Relaxed structures: I-42m Cu2ZnGeS4(001) on R-3m Bi2Te3(0001)

3 cells of Cu2ZnGeS4(001) on 5 of Bi2Te3(0001), with [1-10] along [10-10]; the film is strained by +2.2% and −1.6% in the plane and −0.3% along its normal. The learned potential PET-MAD placed the film on the substrate, for up to three pairs of terminations. DFT then relaxed up to 6 Å on each side of the interface, with the rest of the substrate held and the rest of the film rigid, and the same atoms of each slab alone.

The interface (30 Bi, 30 Cu, 15 Ge, 60 S, 45 Te and 15 Zn atoms), relaxed in r2SCAN+rVV10:
195
Lattice="0 7.6092 0 -10.983 -3.8046 0 0 0 69.12" pbc="T T F"
Te -10.976 -3.8 6.669
Te -8.779 0.005 6.669
Te -4.386 0.005 6.669
Te -6.583 3.81 6.669
Te -2.189 3.81 6.669
Bi -8.78 -2.531 8.376
Bi -10.976 1.273 8.376
Bi -6.583 1.273 8.376
Bi -2.19 1.273 8.376
Bi -4.386 5.078 8.376
Te -10.979 -1.264 10.44
Te -6.586 -1.264 10.44
Te -8.783 2.54 10.44
Te -4.39 2.54 10.44
Te -2.193 6.345 10.44
Bi -8.786 0 12.476
Bi -4.393 0 12.476
Bi 0 0 12.476
Bi -6.59 3.805 12.476
Bi -2.197 3.805 12.476
Te -8.786 -2.536 14.195
Te -6.59 1.268 14.195
Te -2.197 1.268 14.195
Te -4.393 5.073 14.195
Te 0 5.073 14.195
Te -6.59 -1.268 17.208
Te -8.786 2.536 17.208
Te -4.393 2.536 17.208
Te 0 2.536 17.208
Te -2.197 6.341 17.208
Bi -8.786 0 18.927
Bi -4.393 0 18.927
Bi 0 0 18.927
Bi -6.59 3.805 18.927
Bi -2.197 3.805 18.927
Te -8.786 -2.536 20.965
Te -6.59 1.268 20.965
Te -2.197 1.268 20.965
Te -4.393 5.073 20.965
Te 0 5.073 20.965
Bi -6.59 -1.268 23.003
Bi -8.786 2.536 23.003
Bi -4.393 2.536 23.003
Bi 0 2.536 23.003
Bi -2.197 6.341 23.003
Te -8.786 0 24.723
Te -4.393 0 24.723
Te 0 0 24.723
Te -6.59 3.805 24.723
Te -2.197 3.805 24.723
Te -8.786 -2.536 27.735
Te -6.59 1.268 27.735
Te -2.197 1.268 27.735
Te -4.393 5.073 27.735
Te 0 5.073 27.735
Bi -6.59 -1.268 29.454
Bi -8.786 2.536 29.454
Bi -4.393 2.536 29.454
Bi 0 2.536 29.454
Bi -2.197 6.341 29.454
Te -8.797 -0.011 31.495
Te -4.393 0.008 31.501
Te -10.977 3.805 31.486
Te -6.572 3.798 31.515
Te -2.211 3.799 31.496
Bi -6.66 1.229 33.536
Bi -2.138 1.231 33.534
Bi -4.386 5.052 33.505
Bi -8.809 -2.573 33.564
Bi -10.974 1.242 33.558
Te -4.402 2.51 35.163
Te -10.949 -1.269 35.265
Te -6.605 -1.308 35.279
Te -8.833 2.508 35.282
Te -2.156 6.335 35.31
Cu -0.798 6.333 37.607
Cu -7.763 -1.288 37.66
Cu -4.285 2.524 37.748
S -7.854 0.771 38.346
S -0.543 0.752 38.329
S -7.987 4.279 38.337
S -0.678 4.285 38.342
S -4.336 0.448 38.364
S -4.198 4.596 38.366
Ge -9.759 -3.192 39.715
Zn -9.759 0.619 39.701
Ge -6.099 0.614 39.744
Zn -2.43 0.616 39.719
Zn -6.099 4.427 39.726
Ge -2.432 4.432 39.74
S -9.75 -1.35 41.031
S -9.766 2.582 41.038
S -2.441 2.585 41.047
S -6.113 -1.221 41.066
S -6.085 2.458 41.053
S -2.418 6.266 41.063
Cu -7.942 -1.285 42.402
Cu -4.264 -1.289 42.381
Cu -7.93 2.516 42.379
Cu -4.261 2.521 42.4
Cu -0.599 2.516 42.379
Cu -0.592 6.325 42.404
S -7.982 0.619 43.636
S -4.21 0.614 43.63
S -0.66 0.619 43.636
S -7.871 4.418 43.63
S -4.321 4.424 43.636
S -0.549 4.418 43.63
Zn -9.755 -3.184 45.001
Ge -9.759 0.619 45.005
Zn -6.094 0.62 45.001
Ge -2.437 0.619 45.005
Ge -6.098 4.424 45.005
Zn -2.433 4.425 45.001
S -6.093 -1.344 46.316
S -9.758 -1.219 46.319
S -9.754 2.46 46.316
S -2.432 2.46 46.316
S -6.097 2.585 46.319
S -2.436 6.39 46.319
Cu -7.923 -1.29 47.659
Cu -4.269 -1.283 47.665
Cu -7.93 2.522 47.665
Cu -4.263 2.514 47.659
Cu -0.608 2.522 47.665
Cu -0.602 6.319 47.659
S -7.871 0.614 48.903
S -4.321 0.619 48.909
S -0.549 0.614 48.903
S -7.982 4.424 48.909
S -4.21 4.418 48.903
S -0.66 4.424 48.909
Ge -9.759 -3.185 50.278
Zn -9.755 0.62 50.274
Ge -6.098 0.619 50.278
Zn -2.433 0.62 50.274
Zn -6.094 4.425 50.274
Ge -2.437 4.424 50.278
S -9.754 -1.344 51.589
S -6.097 -1.219 51.592
S -6.093 2.46 51.589
S -9.758 2.585 51.592
S -2.436 2.585 51.592
S -2.432 6.265 51.589
Cu -7.93 -1.283 52.938
Cu -4.263 -1.29 52.932
Cu -7.923 2.514 52.932
Cu -4.269 2.522 52.938
Cu -0.602 2.514 52.932
Cu -0.608 6.326 52.938
S -7.982 0.619 54.182
S -4.21 0.614 54.176
S -0.66 0.619 54.182
S -7.871 4.418 54.176
S -4.321 4.424 54.182
S -0.549 4.418 54.176
Zn -9.755 -3.184 55.547
Zn -6.094 0.62 55.547
Zn -2.433 4.425 55.547
Ge -9.759 0.619 55.551
Ge -2.437 0.619 55.551
Ge -6.098 4.424 55.551
S -6.093 -1.344 56.862
S -9.758 -1.219 56.865
S -9.754 2.46 56.862
S -2.432 2.46 56.862
S -6.097 2.585 56.865
S -2.436 6.39 56.865
Cu -7.924 -1.289 58.202
Cu -4.268 -1.285 58.231
Cu -7.929 2.52 58.231
Cu -4.263 2.515 58.202
Cu -0.607 2.52 58.231
Cu -0.602 6.32 58.202
S -7.887 0.602 59.445
S -0.565 0.602 59.445
S -4.226 4.406 59.445
S -4.31 0.632 59.45
S -7.971 4.437 59.45
S -0.649 4.437 59.45
Ge -9.76 -3.186 60.817
Ge -6.099 0.619 60.817
Ge -2.438 4.423 60.817
Zn -9.756 0.617 60.877
Zn -2.434 0.617 60.877
Zn -6.095 4.422 60.877
S -9.995 -1.389 62.169
S -5.865 -1.179 62.172
S -6.335 2.415 62.169
S -9.526 2.626 62.172
S -2.204 2.626 62.172
S -2.674 6.22 62.169
Cu -7.931 -1.278 62.448
Cu -4.27 2.527 62.448
Cu -0.609 6.331 62.448

The strained slab of I-42m Cu2ZnGeS4(001) alone (30 Cu, 15 Ge, 60 S and 15 Zn atoms), relaxed in r2SCAN+rVV10:
120
Lattice="0 7.6092 0 -10.983 -3.8046 0 0 0 38.4" pbc="T T F"
Cu -7.93 -1.284 7
Cu -4.269 2.521 7.001
Cu -0.607 6.326 7.001
S -4.339 0.424 7.247
S -7.856 0.811 7.246
S -0.533 0.812 7.247
S -7.999 4.228 7.245
S -0.677 4.229 7.246
S -4.195 4.616 7.247
Ge -9.757 -3.188 8.648
Zn -9.758 0.617 8.63
Ge -6.097 0.616 8.648
Zn -2.436 0.617 8.63
Zn -6.098 4.421 8.63
Ge -2.436 4.421 8.648
S -9.746 -1.351 9.979
S -6.106 -1.222 9.979
S -6.085 2.453 9.979
S -9.768 2.583 9.979
S -2.445 2.583 9.979
S -2.424 6.258 9.979
Cu -7.926 -1.289 11.331
Cu -4.265 -1.294 11.31
Cu -7.926 2.511 11.31
Cu -4.265 2.515 11.331
Cu -0.604 2.511 11.31
Cu -0.604 6.32 11.331
S -7.983 0.614 12.566
S -4.211 0.608 12.56
S -0.661 0.614 12.566
S -7.872 4.413 12.56
S -4.322 4.418 12.566
S -0.55 4.413 12.56
Zn -9.756 -3.19 13.93
Ge -9.76 0.614 13.934
Zn -6.095 0.615 13.93
Ge -2.438 0.614 13.934
Ge -6.099 4.418 13.934
Zn -2.434 4.419 13.93
S -6.094 -1.35 15.246
S -9.759 -1.225 15.248
S -9.755 2.455 15.246
S -2.433 2.455 15.246
S -6.098 2.58 15.248
S -2.437 6.384 15.248
Cu -7.925 -1.296 16.588
Cu -4.27 -1.289 16.595
Cu -7.931 2.516 16.595
Cu -4.264 2.509 16.588
Cu -0.609 2.516 16.595
Cu -0.603 6.313 16.588
S -7.872 0.608 17.833
S -4.322 0.614 17.839
S -0.55 0.608 17.833
S -7.983 4.418 17.839
S -4.211 4.413 17.833
S -0.661 4.418 17.839
Ge -9.76 -3.191 19.207
Zn -9.756 0.615 19.203
Ge -6.099 0.614 19.207
Zn -2.434 0.615 19.203
Zn -6.095 4.419 19.203
Ge -2.438 4.418 19.207
S -9.755 -1.35 20.519
S -6.098 -1.225 20.521
S -6.094 2.455 20.519
S -9.759 2.58 20.521
S -2.437 2.58 20.521
S -2.433 6.259 20.519
Cu -7.931 -1.289 21.868
Cu -4.264 -1.296 21.861
Cu -7.925 2.509 21.861
Cu -4.27 2.516 21.868
Cu -0.603 2.509 21.861
Cu -0.609 6.321 21.868
S -7.983 0.614 23.112
S -4.211 0.608 23.106
S -0.661 0.614 23.112
S -7.872 4.413 23.106
S -4.322 4.418 23.112
S -0.55 4.413 23.106
Zn -9.756 -3.19 24.476
Ge -9.76 0.614 24.48
Zn -6.095 0.615 24.476
Ge -2.438 0.614 24.48
Ge -6.099 4.418 24.48
Zn -2.434 4.419 24.476
S -6.094 -1.35 25.792
S -9.759 -1.225 25.794
S -9.755 2.455 25.792
S -2.433 2.455 25.792
S -6.098 2.58 25.794
S -2.437 6.384 25.794
Cu -7.925 -1.295 27.131
Cu -4.264 2.51 27.131
Cu -0.603 6.314 27.131
Cu -4.269 -1.29 27.161
Cu -7.93 2.514 27.161
Cu -0.608 2.514 27.161
S -7.888 0.596 28.375
S -4.311 0.627 28.38
S -0.566 0.596 28.375
S -7.972 4.431 28.38
S -4.227 4.401 28.375
S -0.65 4.431 28.38
Ge -9.761 -3.191 29.747
Ge -6.101 0.613 29.747
Ge -2.439 4.418 29.747
Zn -9.758 0.612 29.806
Zn -2.436 0.612 29.806
Zn -6.096 4.417 29.806
S -9.997 -1.395 31.099
S -5.866 -1.185 31.101
S -6.336 2.41 31.099
S -9.527 2.62 31.101
S -2.205 2.62 31.101
S -2.675 6.214 31.099
Cu -7.932 -1.284 31.378
Cu -4.271 2.521 31.378
Cu -0.61 6.326 31.378
